Relaxed surfaces of CuRh3 (P4/nmm)

Miller indices refer to the conventional cell with roughly a = 2.7 Å, c = 14.8 Å. A slab's termination, or an adsorbate's site, needn't be the most stable one. Unless it was free, the lattice is the bulk crystal's, which may come from another functional.

A (001) slab (2 Cu and 6 Rh atoms), relaxed in RPBE:
8
Lattice="2.7264 0 0 0 2.7264 0 0 0 27.5929" pbc="T T F"
Cu 2.045 2.045 7.226
Rh 0.682 0.682 9.017
Rh 2.045 2.045 10.896
Rh 0.682 0.682 12.825
Rh 2.045 2.045 14.768
Rh 0.682 0.682 16.697
Rh 2.045 2.045 18.576
Cu 0.682 0.682 20.367

A (001) slab with CO added as an adsorbate (1 C, 8 Cu, 1 O and 24 Rh atoms), relaxed in RPBE with the first 24 atoms held:
34
Lattice="5.4528 0 0 0 5.4528 0 0 0 27.5929" pbc="T T F"
Cu 2.045 2.045 5.976
Cu 4.771 2.045 5.976
Cu 2.045 4.771 5.976
Cu 4.771 4.771 5.976
Rh 0.682 0.682 7.767
Rh 3.408 0.682 7.767
Rh 0.682 3.408 7.767
Rh 3.408 3.408 7.767
Rh 2.045 2.045 9.646
Rh 4.771 2.045 9.646
Rh 2.045 4.771 9.646
Rh 4.771 4.771 9.646
Rh 0.682 0.682 11.575
Rh 3.408 0.682 11.575
Rh 0.682 3.408 11.575
Rh 3.408 3.408 11.575
Rh 2.045 2.045 13.518
Rh 4.771 2.045 13.518
Rh 2.045 4.771 13.518
Rh 4.771 4.771 13.518
Rh 0.682 0.682 15.447
Rh 3.408 0.682 15.447
Rh 0.682 3.408 15.447
Rh 3.408 3.408 15.447
Rh 2.033 2.033 17.326
Rh 4.783 2.033 17.326
Rh 2.033 4.783 17.326
Rh 4.783 4.783 17.326
Cu 3.408 0.681 19.103
Cu 0.682 3.407 19.102
Cu 3.408 3.408 19.083
Cu 0.681 0.681 19.282
C 0.679 0.68 21.128
O 0.677 0.681 22.282
